Relaxed structures from a DFT study of amorphous Al5Mo; melt-quenched

They can include metastable forms, forms that only their symmetry keeps from distorting, and reference structures, such as a clean host or a free molecule. Many lattices were held, and may come from another functional. Learned potentials proposed many of the starting structures, and made any amorphous part.

A cell of the glass (115 Al and 23 Mo atoms), relaxed in PBEsol with its volume free:
138
Lattice="13.0981 0 0 0 13.0981 0 0 0 13.0981" pbc="T T T"
Al 3.733 7.698 0.017
Mo 3.278 4.705 0.128
Mo 5.096 10.097 0.072
Al 6.72 7.945 0.341
Al 12.455 11.976 0.264
Al 10.431 3.656 0.51
Mo 5.73 0.313 0.713
Al 5.444 3.172 0.702
Al 9.498 6.416 0.694
Al 10.578 0.795 0.819
Mo 1.998 2.613 1.006
Al 0.574 4.8 0.951
Al 7.299 11.011 1.006
Al 12.154 7.22 1.059
Mo 8.138 2.316 1.24
Al 1.208 0.065 1.57
Al 4.919 5.961 1.881
Al 3.61 0.905 2.048
Al 2.355 6.286 2.002
Al 1.17 8.604 2.106
Al 8.644 8.894 2.073
Al 12.737 2.2 2.212
Al 11.982 10.067 2.186
Al 3.264 10.368 2.32
Al 9.792 11.473 2.304
Mo 8.928 4.551 2.377
Al 5.861 9.147 2.579
Al 7.814 0.144 2.67
Al 11.61 4.683 2.746
Al 7.235 6.682 2.825
Al 5.375 11.853 2.77
Al 3.745 3.625 2.866
Al 5.854 1.725 3.007
Mo 11.989 12.865 2.961
Al 10.159 1.915 3.189
Al 6.546 4.134 3.161
Al 1.178 4.057 3.522
Al 9.832 6.639 3.474
Al 3.763 7.955 3.575
Al 12.276 7.733 3.8
Al 0.948 11.536 3.767
Al 1.444 1.314 3.986
Al 7.617 10.675 4.037
Al 10.039 9.123 4.169
Al 1.514 6.696 4.451
Mo 7.91 2.095 4.612
Al 3.448 12.043 4.634
Mo 12.329 2.795 4.718
Al 9.987 4.006 4.724
Al 9.493 12.784 4.68
Al 1.796 9.359 4.921
Al 11.503 11.12 4.886
Mo 7.912 5.446 5.095
Al 5.523 6.482 5.074
Al 6.249 13.075 5.085
Al 3.976 1.573 5.186
Al 12.469 5.404 5.312
Al 3.28 4.776 5.372
Al 12.456 0.328 5.594
Al 5.909 3.688 5.707
Al 7.903 8.13 5.772
Mo 3.313 7.582 6.145
Al 10.306 1.873 6.214
Al 10.073 6.603 6.166
Mo 9.18 10.448 6.206
Al 11.82 8.868 6.285
Al 0.914 3.554 6.622
Al 3.852 10.206 6.627
Al 0.569 11.167 6.646
Al 6.575 10.871 6.654
Al 1.623 0.841 6.869
Al 8.296 0.109 6.972
Al 8.268 3.383 7.039
Mo 10.956 4.365 7.11
Al 1.484 6.061 7.145
Mo 6.023 1.516 7.18
Al 5.619 8.271 7.164
Al 7.19 6.061 7.435
Al 3.651 2.856 7.462
Al 4 12.888 7.482
Al 1.127 8.633 7.584
Al 11.101 11.398 7.697
Mo 12.395 1.882 7.838
Al 4.23 5.792 7.821
Al 12.069 6.621 8.033
Al 10.094 8.671 8.277
Al 5.967 3.764 8.494
Al 8.41 10.692 8.688
Al 2.245 10.971 8.734
Al 10.297 0.573 8.794
Al 9.469 6.002 8.843
Al 3.491 8.212 8.816
Al 6.413 12.582 8.914
Mo 7.581 8.209 8.969
Al 0.185 12.72 8.965
Al 10.039 3.155 9.129
Al 2.409 4.529 9.091
Al 5.637 10.127 9.069
Mo 7.845 1.65 9.34
Al 12.64 4.107 9.252
Al 1.547 2.13 9.354
Al 12.533 9.948 9.487
Al 5.012 1.636 9.693
Al 5.982 6.209 9.733
Al 0.814 6.373 10.052
Al 3.071 13.067 10.264
Al 7.652 4.113 10.367
Al 12.091 1.64 10.488
Al 11.368 7.499 10.566
Al 8.675 12.46 10.562
Mo 3.431 6.387 10.738
Al 1.634 8.758 10.673
Mo 9.991 9.762 10.705
Al 11.505 11.998 10.839
Al 4.301 3.901 10.87
Al 5.318 8.328 11.037
Al 3.704 10.482 10.976
Al 8.581 7.418 11.249
Mo 1.135 11.435 11.214
Al 9.928 5.039 11.27
Al 7.423 9.939 11.361
Mo 1.483 3.977 11.475
Al 5.736 12.226 11.525
Al 9.352 2.153 11.568
Al 6.664 1.902 11.793
Al 12.328 5.305 11.934
Al 1.376 0.958 12.019
Mo 3.973 1.691 12.221
Al 5.561 5.769 12.338
Al 12.61 9.436 12.268
Mo 1.192 7.013 12.691
Al 9.818 11.344 12.729
Al 12.673 2.648 12.8
Al 8.152 0.119 13.024
Al 7.788 4.522 13.046
Al 10.14 8.791 13.06
Al 2.131 9.815 13.088
Al 3.345 12.21 13.06

A cell of the glass (115 Al and 23 Mo atoms), relaxed in PBEsol with its volume free:
138
Lattice="13.1279 0 0 0 13.1279 0 0 0 13.1279" pbc="T T T"
Al 4.128 3.71 0.024
Mo 8.91 8.902 0.034
Al 6.644 10.234 0.025
Al 9.387 1.664 0.12
Al 1.537 2.896 0.088
Al 11.159 6.809 0.412
Al 2.219 12.082 0.393
Al 6.824 2.748 0.508
Mo 4.911 12.102 0.495
Al 12.626 4.471 0.789
Al 7.494 12.955 0.789
Mo 9.6 4.323 0.95
Al 9.835 11.122 0.991
Al 12.589 11.436 0.965
Al 6.716 7.653 1.051
Al 4.107 9.669 1.206
Mo 2.533 7.47 1.509
Al 4.682 5.975 1.551
Al 1.461 9.81 1.565
Al 0.53 0.946 1.705
Mo 10.993 0.185 1.761
Al 3.168 1.907 1.977
Al 11.084 8.894 2.045
Al 9.128 6.867 2.083
Al 7.297 4.929 2.15
Al 0.094 7.029 2.221
Mo 5.127 3.592 2.326
Al 2.525 4.818 2.349
Al 5.617 0.929 2.377
Mo 11.331 2.681 2.374
Al 8.17 9.501 2.412
Mo 8.157 1.756 2.485
Al 6.036 11.184 2.668
Al 3.427 11.977 2.804
Al 11.359 5.277 2.87
Al 8.694 12.25 3.021
Mo 0.794 11.867 3.123
Al 4.797 8.045 3.219
Al 0.552 3.403 3.329
Al 11.348 11.376 3.407
Al 9.295 3.817 3.599
Al 0.097 9.297 3.881
Mo 2.805 9.571 3.901
Al 2.116 7.027 4.091
Al 12.513 0.782 4.176
Al 2.017 0.892 4.181
Al 10.013 1.098 4.154
Al 6.608 2.974 4.233
Al 5.431 5.545 4.242
Al 7.393 7.604 4.206
Al 3.688 3.05 4.378
Al 9.968 9.487 4.467
Al 10.156 6.879 4.664
Mo 7.518 10.477 4.704
Al 7.209 0.38 4.791
Al 12.801 6.2 4.998
Al 4.913 10.455 4.993
Al 4.556 0.416 5.12
Al 11.434 3.157 5.213
Al 2.402 11.7 5.425
Al 8.183 5.271 5.526
Al 12.736 11.545 5.604
Al 9.469 11.977 5.63
Mo 8.612 2.585 5.749
Al 1.337 2.819 6.009
Al 3.922 7.924 5.992
Al 1.562 9.169 6.13
Al 11.799 8.532 6.22
Al 3.732 4.909 6.298
Mo 11.142 0.674 6.497
Al 6.379 8.852 6.605
Al 6.455 3.153 6.849
Al 1.657 6.516 6.844
Al 0.817 0.314 6.866
Al 8.898 9.656 6.9
Al 6.684 11.651 6.898
Al 3.849 2.254 6.988
Al 6.088 6.016 7.005
Al 12.97 4.633 7.179
Al 10.5 5.839 7.166
Al 8.509 0.666 7.566
Al 11.042 11.3 7.58
Al 4.008 12.662 7.665
Al 10.15 3.003 7.783
Al 4.179 9.999 7.751
Mo 8.212 4.851 8.069
Al 0.261 10.33 8.127
Al 8.021 7.491 8.243
Al 12.558 2.153 8.273
Al 2.285 4.008 8.589
Al 3.864 6.495 8.58
Mo 2.176 8.502 8.581
Mo 4.987 4.083 8.678
Al 10.847 8.729 8.671
Al 12.888 6.942 8.76
Al 10.703 0.277 9.037
Al 2.016 1.18 9.094
Al 8.806 11.364 9.063
Al 7.553 2.588 9.268
Al 6.627 9.833 9.262
Al 6.522 12.759 9.266
Mo 11.619 4.605 9.369
Al 4.637 1.493 9.454
Al 0.003 12.702 9.531
Al 2.458 11.041 9.634
Al 9.52 6.049 9.834
Al 6.791 5.428 10.129
Al 4.375 8.77 10.184
Mo 11.225 10.945 10.173
Al 0.226 9.007 10.402
Al 9.021 8.929 10.525
Al 10.696 2.401 10.606
Al 0.35 3.258 10.614
Mo 8.744 0.559 10.651
Al 2.278 7.189 10.79
Mo 2.888 2.841 10.93
Al 4.202 5.266 10.981
Mo 11.18 7.546 11.041
Al 5.689 3.134 11.178
Al 0.009 5.832 11.188
Al 4.737 11.244 11.16
Al 6.715 7.846 11.469
Al 8.407 3.692 11.642
Al 6.314 0.404 11.734
Al 1.115 0.79 11.7
Al 0.451 11.245 11.679
Al 8.779 11.275 11.711
Al 10.864 4.782 11.848
Mo 2.593 9.629 11.955
Al 11.008 12.806 12.14
Al 3.801 0.98 12.393
Al 8.787 6.409 12.487
Al 11.368 9.683 12.477
Al 4.251 7.454 12.593
Mo 6.403 5.291 12.765
Al 0.565 8.021 12.832
Al 1.997 5.532 12.877
Al 12.07 2.015 13.009

A cell of the glass (115 Al and 23 Mo atoms), relaxed in PBEsol with its volume free:
138
Lattice="13.0681 0 0 0 13.0681 0 0 0 13.0681" pbc="T T T"
Al 0.764 1.083 0.012
Al 11.869 3.128 0.017
Al 7.763 3.234 0.14
Al 3.995 9.25 0.181
Al 1.512 5.351 0.368
Mo 5.637 1.696 0.495
Mo 6.499 8.348 0.549
Al 8.85 9.473 0.597
Al 9.465 12.049 0.629
Mo 12.88 7.378 0.803
Al 9.727 1.679 1.102
Al 0.573 11.79 1.112
Al 5.032 12.287 1.216
Al 7.207 5.706 1.257
Al 4.526 6.32 1.27
Mo 9.621 7.125 1.547
Mo 1.018 3.112 1.555
Mo 11.199 10.096 1.623
Mo 2.741 0.438 1.735
Al 3.678 3.049 1.684
Al 9.559 4.451 1.838
Al 2.268 7.532 1.886
Al 7.421 0.363 2
Al 12.458 5.175 2.018
Al 6.775 10.58 2.303
Al 2.929 10.882 2.262
Al 11.529 12.726 2.378
Al 0.534 9.335 2.469
Al 6.977 3.122 2.597
Al 11.566 2.565 2.732
Al 4.693 8.733 2.763
Al 2.31 4.979 2.899
Al 7.332 7.812 2.924
Al 11.642 7.687 3.047
Al 0.719 1.129 3.244
Al 4.902 1.157 3.191
Al 9.166 11.544 3.2
Al 5.017 4.861 3.494
Al 9.55 8.933 3.626
Mo 0.672 11.522 3.71
Al 9.613 1.085 3.838
Al 9.441 6.222 3.973
Al 0.335 3.683 4.129
Mo 2.934 2.774 4.229
Al 9.088 3.584 4.346
Al 0.439 6.546 4.422
Al 11.372 10.629 4.397
Al 5.05 11.405 4.374
Al 2.761 0 4.465
Al 3.141 7.069 4.497
Al 7.146 0.096 4.733
Al 2.723 9.825 4.753
Al 5.767 7.223 4.874
Al 5.782 2.897 5.085
Al 7.578 10.458 5.147
Al 12.026 0.05 5.182
Al 11.425 5.011 5.326
Mo 11.292 2.452 5.482
Al 0.221 9.252 5.489
Al 7.315 5.126 5.591
Mo 11.231 7.619 5.64
Al 8.281 7.776 5.821
Mo 9.471 12.427 5.753
Al 0.97 1.939 5.926
Al 2.052 4.772 5.868
Mo 4.859 0.608 5.968
Mo 4.646 5.214 6.125
Al 5.272 9.381 6.204
Al 1.005 11.858 6.296
Al 9.887 9.823 6.46
Al 3.658 2.836 6.763
Al 3.601 11.371 6.837
Al 9.432 3.613 6.948
Al 7.618 1.325 6.953
Al 0.439 6.557 7.098
Al 3.286 7.484 7.137
Al 6.121 11.743 7.338
Al 11.473 11.751 7.479
Al 5.95 7.087 7.62
Al 2.682 0.582 7.748
Al 12.216 3.526 7.653
Al 6.087 3.599 7.702
Al 10.752 6.075 7.697
Al 1.742 9.562 7.74
Al 10.248 1.218 7.751
Al 11.982 8.558 7.955
Mo 12.978 0.886 8.064
Mo 9.127 8.005 8.201
Al 8.725 11.584 8.153
Al 8.175 5.491 8.285
Al 3.166 5.161 8.411
Al 1.549 2.932 8.512
Al 7.027 9.451 8.556
Al 5.466 0.858 8.713
Mo 4.335 9.511 8.65
Al 0.988 11.786 8.914
Mo 8.14 3.002 9.098
Mo 1.57 7.485 9.359
Al 0.468 5.106 9.468
Al 10.476 9.952 9.534
Al 7.996 0.622 9.677
Al 3.858 11.867 9.702
Al 10.454 4.261 9.756
Al 4.204 7.28 9.793
Al 3.794 2.875 9.932
Mo 5.51 5.004 9.88
Al 11.307 12.725 9.907
Al 7.237 7.171 9.96
Mo 6.581 11.59 9.952
Al 13.031 9.579 10.143
Al 1.716 0.912 10.334
Al 12.287 2.301 10.253
Al 10.112 6.981 10.277
Al 2.649 9.683 10.686
Al 6.267 2.529 10.871
Al 5.698 9.246 10.968
Mo 8.411 9.208 10.954
Al 7.93 4.757 11.066
Al 2.988 5.367 11.07
Al 8.976 11.726 11.053
Al 9.556 2.184 11.247
Al 12.81 6.933 11.248
Al 0.425 11.905 11.462
Al 5.206 13.047 11.6
Al 1.247 3.383 11.715
Al 5.659 6.531 11.991
Mo 11.177 10.888 12.001
Al 2.102 7.599 12.203
Al 7.676 0.526 12.428
Al 8.442 7.025 12.367
Al 11.382 0.404 12.496
Al 3.26 1.696 12.509
Al 10.85 8.367 12.471
Al 5.147 4.102 12.645
Al 6.817 10.88 12.606
Al 2.858 11.827 12.585
Al 10.897 5.636 12.716
Al 0.292 9.595 12.804
